Relaxed structures from a DFT study of an N vacancy near the interface of Al2O3 on GaN(0001)

They can include metastable forms and reference structures, such as a clean host or a free molecule. Learned potentials proposed many of the starting structures, and made any amorphous part.

A periodic cell (Al104Ga150H8N149O158, charge +1), relaxed in HSE06:
569
Lattice="11.037 11.47 0 -11.92 11.47 0 -0.3313 -0.3754 23.6772" pbc="T T T"
N -3.619 5.5 0.044
N 0.793 10.089 0.039
N 0.35 21.558 0.042
N 2.523 4.007 0.078
N -0.526 4.787 0.124
N -3.181 13.929 0.121
N 8.298 13.929 0.117
N 2.082 15.477 0.079
N -0.968 16.258 0.129
N -4.061 16.969 0.061
N 0.334 1.689 0.196
N 4.747 6.268 0.179
N -4.518 8.557 0.154
N 6.961 8.554 0.162
N -7.576 9.366 0.187
N 3.903 9.367 0.188
N -5.383 11.644 0.239
N 6.096 11.644 0.238
N -0.106 13.159 0.196
N 4.304 17.738 0.172
N 1.683 7.064 0.257
N -1.435 7.834 0.292
N -2.324 10.891 0.282
N 9.154 10.891 0.283
N 1.24 18.534 0.259
N -1.878 19.3 0.301
Ga 4.304 4.47 0.749
Ga -8.934 10.628 0.741
Ga 2.543 10.63 0.74
Ga -6.764 12.952 0.673
Ga 4.716 12.957 0.673
Ga -9.764 13.666 0.7
Ga 1.718 13.666 0.7
Ga -4.57 15.205 0.658
Ga 6.911 15.211 0.673
Ga 3.869 15.941 0.749
Ga -1.005 3.012 0.771
Ga 1.221 5.245 0.799
Ga -1.904 6.005 0.801
Ga -4.924 6.752 0.77
Ga 3.476 7.578 0.818
Ga 0.339 8.359 0.833
Ga -5.812 9.827 0.826
Ga 5.664 9.832 0.826
Ga -0.513 11.337 0.796
Ga -1.443 14.479 0.768
Ga 0.785 16.714 0.799
Ga -2.343 17.474 0.795
Ga -5.369 18.223 0.764
Ga 3.04 19.046 0.819
Ga -0.099 19.83 0.834
Ga -0.955 22.81 0.797
Ga -2.795 9.084 0.882
Ga 8.684 9.09 0.882
Ga -3.621 12.198 0.85
Ga 7.858 12.204 0.851
N 2.112 2.205 2.673
N -0.977 2.976 2.723
N 4.304 4.493 2.715
N 1.227 5.266 2.743
N -4.95 6.791 2.732
N -8.939 10.625 2.709
N 2.541 10.625 2.708
N -0.525 11.377 2.74
N 10.953 11.377 2.741
N -6.735 12.916 2.668
N 4.743 12.914 2.666
N 1.671 13.675 2.673
N -1.417 14.445 2.723
N -4.525 15.2 2.694
N 6.953 15.202 2.676
N 3.863 15.963 2.714
N 0.782 16.736 2.745
N -1.867 6.019 2.752
N 6.532 6.786 2.754
N 3.439 7.565 2.758
N 0.354 8.333 2.769
N -2.756 9.095 2.806
N 8.723 9.095 2.808
N -5.832 9.858 2.764
N 5.649 9.855 2.766
N -3.632 12.167 2.78
N 7.846 12.165 2.779
N -2.316 17.485 2.777
N 2.993 19.036 2.757
N -0.092 19.801 2.772
Ga -8.491 12.408 3.341
Ga 2.991 12.409 3.341
Ga -6.292 14.685 3.328
Ga 5.198 14.689 3.331
Ga -4.085 16.965 3.297
Ga 0.352 1.702 3.358
Ga 2.541 3.978 3.358
Ga -0.539 4.753 3.386
Ga -3.639 5.502 3.358
Ga 4.751 6.271 3.354
Ga 1.67 7.046 3.392
Ga -1.421 7.805 3.388
Ga -4.522 8.57 3.403
Ga 6.959 8.58 3.401
Ga -7.61 9.36 3.371
Ga 3.867 9.361 3.37
Ga 0.796 10.114 3.4
Ga -2.298 10.885 3.396
Ga 9.18 10.892 3.397
Ga -5.413 11.656 3.365
Ga 6.066 11.66 3.366
Ga -0.083 13.166 3.356
Ga -3.185 13.95 3.366
Ga 8.284 13.96 3.369
Ga 2.108 15.448 3.358
Ga -0.972 16.214 3.384
Ga 4.321 17.746 3.357
Ga 1.233 18.517 3.392
Ga -1.862 19.286 3.386
Ga 0.354 21.587 3.4
N 0.349 1.694 5.316
N 2.542 3.985 5.318
N -0.535 4.751 5.34
N -3.63 5.518 5.311
N 4.778 6.282 5.309
N 1.672 7.041 5.341
N -1.414 7.811 5.339
N -4.511 8.591 5.346
N 6.978 8.568 5.345
N -7.613 9.359 5.323
N 3.87 9.354 5.322
N 0.786 10.107 5.344
N -2.294 10.891 5.345
N 9.185 10.879 5.345
N 6.08 11.645 5.316
N -5.4 11.659 5.315
N -8.492 12.413 5.302
N 2.983 12.406 5.302
N -0.095 13.166 5.316
N 8.299 13.94 5.326
N -3.181 13.966 5.323
N -6.265 14.714 5.291
N 5.2 14.693 5.293
N 2.091 15.455 5.319
N -0.995 16.222 5.339
N 4.316 17.761 5.311
N 1.219 18.512 5.341
N -1.872 19.267 5.339
N 0.34 21.574 5.345
Ga 4.307 4.498 5.93
Ga -4.947 6.796 5.949
Ga -6.731 12.916 5.95
Ga 4.746 12.917 5.947
Ga -4.514 15.213 5.947
Ga 6.964 15.21 5.95
Ga 3.873 15.97 5.925
Ga -0.087 -0.08 5.994
Ga 2.102 2.202 5.975
Ga -0.97 2.965 5.978
Ga 1.223 5.261 5.989
Ga -1.868 6.026 5.965
Ga 6.522 6.802 5.957
Ga -8.044 7.568 5.952
Ga 3.432 7.572 5.955
Ga 0.347 8.322 5.987
Ga -2.732 9.094 5.972
Ga 8.748 9.1 5.98
Ga -5.843 9.87 5.957
Ga 5.631 9.87 5.96
Ga -8.932 10.631 5.974
Ga 2.545 10.631 5.975
Ga -0.526 11.386 5.993
Ga -3.634 12.153 5.963
Ga 7.848 12.155 5.962
Ga 1.665 13.67 5.975
Ga -1.404 14.428 5.984
Ga 0.79 16.734 5.992
Ga -2.281 17.502 5.983
Ga -0.09 19.793 5.991
N 2.098 2.202 7.934
N -0.958 2.953 7.938
N -4.065 3.742 7.898
N 4.312 4.513 7.867
N -1.87 6.023 7.914
N -4.937 6.816 7.892
N 6.551 6.805 7.882
N -8.053 7.575 7.899
N 3.432 7.573 7.899
N 0.351 8.314 7.939
N -2.712 9.095 7.921
N -5.845 9.885 7.902
N 5.635 9.877 7.902
N -8.945 10.631 7.921
N 2.536 10.629 7.921
N -11.992 11.376 7.948
N -0.513 11.377 7.947
N -3.626 12.148 7.91
N 7.853 12.14 7.913
N -6.742 12.927 7.891
N 4.735 12.92 7.893
N 1.656 13.671 7.934
N -1.398 14.424 7.937
N -4.502 15.228 7.88
N 3.87 15.982 7.868
N -2.32 17.49 7.909
N -0.096 19.783 7.939
N -3.153 20.562 7.923
N 1.219 5.261 7.958
N 0.773 16.732 7.957
Ga -2.741 2.457 8.537
Ga 2.567 3.979 8.546
Ga -6.708 6.301 8.488
Ga 4.765 6.297 8.49
Ga -4.499 8.618 8.512
Ga 6.983 8.623 8.516
Ga -7.613 9.366 8.538
Ga 3.864 9.366 8.541
Ga -3.176 13.925 8.535
Ga -6.289 14.708 8.5
Ga 5.194 14.706 8.501
Ga 2.132 15.448 8.544
Ga 0.349 1.673 8.63
Ga -0.574 4.75 8.579
Ga -3.635 5.53 8.555
Ga 1.677 7.056 8.576
Ga -1.411 7.79 8.583
Ga -10.686 10.087 8.614
Ga 0.793 10.084 8.614
Ga -2.281 10.881 8.576
Ga 9.197 10.887 8.58
Ga -5.407 11.673 8.553
Ga 6.072 11.675 8.553
Ga -8.498 12.404 8.583
Ga 2.983 12.402 8.584
Ga -0.087 13.137 8.633
Ga -1.009 16.213 8.583
Ga -4.076 17 8.573
Ga 1.238 18.528 8.578
Ga -1.852 19.268 8.589
N -6.694 6.321 10.41
N 4.789 6.322 10.407
N -4.487 8.67 10.442
N 6.992 8.667 10.442
N -6.282 14.731 10.42
N 5.191 14.728 10.425
N -2.736 2.459 10.472
N 2.603 3.98 10.504
N -3.662 5.535 10.516
N -1.405 7.756 10.535
N -7.623 9.379 10.476
N 3.855 9.378 10.477
N -2.258 10.89 10.522
N 9.221 10.887 10.524
N -5.429 11.722 10.497
N 6.049 11.719 10.497
N -8.519 12.4 10.536
N 2.958 12.399 10.537
N -3.178 13.935 10.464
N 2.159 15.449 10.502
N -1.044 16.219 10.548
N -4.103 17.007 10.52
N -1.848 19.223 10.535
N 0.348 1.639 10.626
N -0.601 4.747 10.551
N 1.702 7.031 10.557
N -10.673 10.02 10.577
N 0.806 10.021 10.577
N -0.095 13.11 10.626
N 1.259 18.502 10.557
Ga -4.086 3.722 11.049
Ga 1.224 5.219 11.006
Ga 0.785 16.69 11.005
Ga -1.004 2.933 11.143
Ga 4.38 4.558 11.071
Ga -4.963 6.873 11.067
Ga 6.515 6.875 11.075
Ga -7.983 7.59 11.082
Ga 3.494 7.59 11.082
Ga -2.702 9.112 11.089
Ga 8.777 9.113 11.092
Ga -5.844 9.924 11.058
Ga 5.633 9.926 11.06
Ga -1.444 14.402 11.143
Ga -4.527 15.191 11.052
Ga 3.938 16.028 11.07
Ga 2.125 2.218 11.206
Ga -8.936 10.617 11.209
Ga 2.541 10.617 11.21
Ga -3.635 12.148 11.162
Ga 7.842 12.148 11.166
Ga -6.768 12.994 11.16
Ga 4.709 12.994 11.162
Ga 1.684 13.688 11.207
Ga -1.943 6.024 11.271
Ga 0.341 8.238 11.252
Ga -11.984 11.274 11.296
Ga -0.507 11.272 11.297
Ga -2.381 17.494 11.278
Ga -0.098 19.709 11.254
H -3.592 12.128 12.701
H 7.882 12.108 12.705
O 1.094 5.037 12.836
O -4.884 7.395 12.828
O 6.598 7.396 12.832
O 0.647 16.506 12.833
O -7.587 7.511 12.881
O 3.896 7.509 12.879
O -2.395 8.968 12.917
O -6.142 9.997 12.872
O 5.336 9.997 12.874
O -7.114 13.412 12.927
O 4.363 13.404 12.933
O -4.602 14.846 12.87
O 6.873 14.844 12.87
O -7.153 16.249 12.916
O 4.319 16.244 12.918
O -2.834 20.435 12.918
O 1.838 2.467 13.044
O 1.396 13.938 13.045
O -1.087 3.01 13.078
O -2.441 6.141 13.131
O -0.239 10.714 13.092
O -8.916 10.841 13.094
O 2.561 10.84 13.094
O -1.529 14.482 13.075
O -2.881 17.609 13.132
O -0.679 22.184 13.092
O 0.231 7.857 13.16
O -0.211 19.327 13.16
Al -3.328 7.68 13.66
Al -6.32 14.776 13.742
Al 5.158 14.773 13.743
Al -3.766 19.15 13.667
Al 0.504 3.597 13.789
Al -6.174 8.385 13.802
Al 5.305 8.387 13.805
Al 0.064 15.066 13.789
Al -2.759 2.907 13.885
Al 4.035 6.077 13.913
Al 0.838 6.383 13.941
Al -7.307 10.89 13.935
Al 4.17 10.894 13.937
Al -3.199 14.375 13.885
Al 3.594 17.547 13.912
Al 0.397 17.852 13.941
Al -0.902 9.21 14.067
Al -1.341 20.683 14.067
Al -10.344 11.142 14.313
Al 1.133 11.14 14.313
Al -9.09 13.875 14.534
Al 2.389 13.873 14.536
O -3.266 12.803 14.747
O 8.213 12.804 14.749
O -0.289 5.238 14.827
O 2.434 6.204 14.754
O -4.505 8.624 14.847
O 6.975 8.625 14.85
O -0.731 16.707 14.826
O 1.992 17.671 14.752
Al -2.141 5.742 14.912
Al -2.581 17.21 14.915
O -7.218 9.422 14.971
O 4.261 9.423 14.972
O -6.392 11.945 15.004
O 5.088 11.943 15.01
O -7.802 15.057 14.997
O 3.678 15.052 15.002
O -6.389 6.867 15.053
O 5.091 6.867 15.053
O -1.836 7.628 15.101
O -2.28 19.096 15.101
O 0.419 0.785 15.182
O -2.508 4.026 15.178
O 0.709 9.626 15.235
O -2.031 10.252 15.211
O 9.448 10.252 15.212
O -8.883 12.223 15.223
O 2.597 12.221 15.224
O -0.023 12.255 15.18
O -5.264 14.449 15.218
O 6.215 14.449 15.22
O -2.948 15.494 15.178
O 0.267 21.096 15.233
O 1.347 3.149 15.357
Al -1.774 11.977 15.369
Al 9.704 11.979 15.37
O 0.904 14.619 15.359
Al -4.899 12.643 15.582
Al 6.58 12.645 15.585
O -3.95 5.947 15.664
O -4.39 17.417 15.663
Al -3.509 9.641 15.933
Al 7.97 9.642 15.936
Al -4.973 7.328 16.12
Al 6.506 7.328 16.121
Al -4.017 4.225 16.287
Al -4.458 15.694 16.285
Al 2.425 6.494 16.503
O -4.221 11.094 16.545
O 7.26 11.095 16.548
Al -7.421 12.312 16.494
Al 4.057 12.312 16.498
Al 1.986 17.963 16.502
Al 0.623 1.982 16.639
Al -0.157 5.074 16.63
Al 0.181 13.449 16.64
Al -0.595 16.54 16.628
Al -7.406 9.16 16.659
Al 4.073 9.16 16.66
Al -7.578 15.429 16.725
Al 3.902 15.426 16.73
O -1.151 1.458 16.837
O -8.889 8.218 16.84
O 2.59 8.219 16.841
O -1.594 12.926 16.836
O 0.749 6.51 16.883
Al 0.973 9.087 16.888
O 0.309 17.978 16.881
Al 0.532 20.556 16.886
O -1.746 5.828 16.962
Al -1.863 7.611 17.02
O -2.185 17.295 16.96
Al -2.305 19.078 17.022
O -3.509 8.281 17.079
O 7.971 8.28 17.08
O -5.771 12.904 17.196
O 5.708 12.904 17.199
O -6.151 8.056 17.349
O -8.105 13.836 17.286
O 3.372 13.834 17.292
O 3.229 5.215 17.412
O 5.329 8.055 17.35
O -0.714 8.9 17.439
O -6.001 15.987 17.366
O 5.478 15.986 17.37
O 2.786 16.683 17.412
O -1.156 20.366 17.438
O 0.003 3.568 17.512
O -7.504 10.755 17.458
O 3.977 10.754 17.46
O -0.445 15.036 17.514
O -2.974 3.824 17.772
O -3.417 15.293 17.772
Al -1.927 2.458 18.028
Al -2.367 13.929 18.027
Al -4.775 11.83 18.065
Al 6.703 11.83 18.068
O -10.414 12.875 18.13
O 1.058 12.872 18.13
O -9.934 9.851 18.473
O 1.548 9.851 18.474
Al -2.419 5.36 18.698
Al -2.858 16.827 18.697
O 8.052 12.648 18.752
O -3.429 12.65 18.751
O -1.785 7.219 19.003
Al -8.634 13.79 18.968
Al 2.855 13.793 18.979
O -2.228 18.681 19.001
Al -6.413 7.683 19.064
Al 5.067 7.682 19.065
Al -1.209 9.308 19.118
Al -1.646 20.784 19.114
O -5.575 10.796 19.246
O 5.906 10.793 19.248
Al -10.391 11.449 19.206
Al 1.085 11.448 19.207
Al -6.033 16.109 19.188
Al 5.446 16.111 19.196
O -0.636 11.024 19.314
O -1.077 22.499 19.31
Al 0.305 3.473 19.384
O 2.133 3.681 19.362
Al 2.926 5.324 19.375
O -6.835 6.016 19.42
O 4.647 6.014 19.421
O -7.741 8.816 19.426
O 3.741 8.814 19.429
O -2.798 10.122 19.375
O 8.684 10.118 19.38
Al -7.393 10.654 19.355
Al 4.086 10.654 19.357
Al -0.136 14.938 19.385
O 1.69 15.15 19.363
Al 2.483 16.794 19.375
O -0.925 2.204 19.501
O -0.777 4.961 19.457
O 1.668 6.645 19.459
O -1.369 13.672 19.503
O -1.22 16.427 19.465
O 1.222 18.115 19.459
O -8.533 12.074 19.602
O 2.947 12.073 19.602
O -3.947 5.204 19.708
Al 1.935 8.449 19.652
Al -2.066 11.973 19.682
Al 9.415 11.977 19.684
O -7.116 14.749 19.676
O 4.362 14.749 19.678
O -4.391 16.67 19.708
Al 1.492 19.919 19.652
Al -0.204 6.668 19.818
Al -0.647 18.137 19.819
O -4.993 8.104 19.946
O 6.487 8.101 19.949
Al -4.372 9.693 19.873
Al 7.109 9.691 19.875
O 0.107 8.504 20.085
O -0.339 19.974 20.085
O -10.344 11.188 21.139
O 1.136 11.187 21.139
O 0.532 3.626 21.313
O 3.046 5.139 21.307
O -7.507 10.623 21.324
O 3.973 10.623 21.325
O 0.09 15.093 21.317
O 2.601 16.61 21.305
O -2.608 12.104 21.416
O 8.873 12.103 21.416
O -5.192 13.575 21.361
O 6.287 13.569 21.356
O -9.447 8.651 21.472
O 2.033 8.651 21.472
Al -6.689 14.42 21.55
O -6.118 16.247 21.55
O 5.36 16.247 21.539
O -2.521 3.86 21.59
O -0.702 6.32 21.56
O -4.243 9.76 21.642
O 7.238 9.755 21.646
O -8.515 13.756 21.556
O 2.96 13.756 21.553
Al 4.794 14.419 21.558
O -2.964 15.331 21.597
Al -4.323 16.599 21.641
O -1.145 17.791 21.564
Al -3.881 5.132 21.651
O -3.464 6.922 21.73
O -1.454 9.263 21.749
Al -8.76 11.926 21.673
Al 2.719 11.926 21.673
O -3.907 18.387 21.738
O -6.655 7.644 21.75
O 4.825 7.643 21.755
Al 0.472 9.593 21.765
O -1.895 20.73 21.758
Al 0.031 21.063 21.767
Al 2.232 3.645 21.86
Al -0.875 4.522 21.915
Al -4.853 8.07 21.891
Al 6.625 8.069 21.892
Al -3.577 13.606 21.906
Al 7.9 13.609 21.907
Al 1.792 15.115 21.861
Al -1.315 15.992 21.913
Al 4.474 5.898 21.989
Al -7.821 9.005 22.007
Al 3.657 9.006 22.007
Al 4.033 17.368 21.986
Al -1.856 7.526 22.143
Al -2.717 10.476 22.138
Al 8.762 10.478 22.14
Al -2.297 18.996 22.148
H -0.02 1.295 22.855
H 1.346 6.717 22.916
H -5.678 11.235 22.897
H 5.801 11.238 22.896
H -0.458 12.764 22.854
H 0.906 18.187 22.918
N -8.83 11.983 23.654
N 2.649 11.984 23.653
N -6.665 14.337 23.665
N 4.815 14.338 23.657
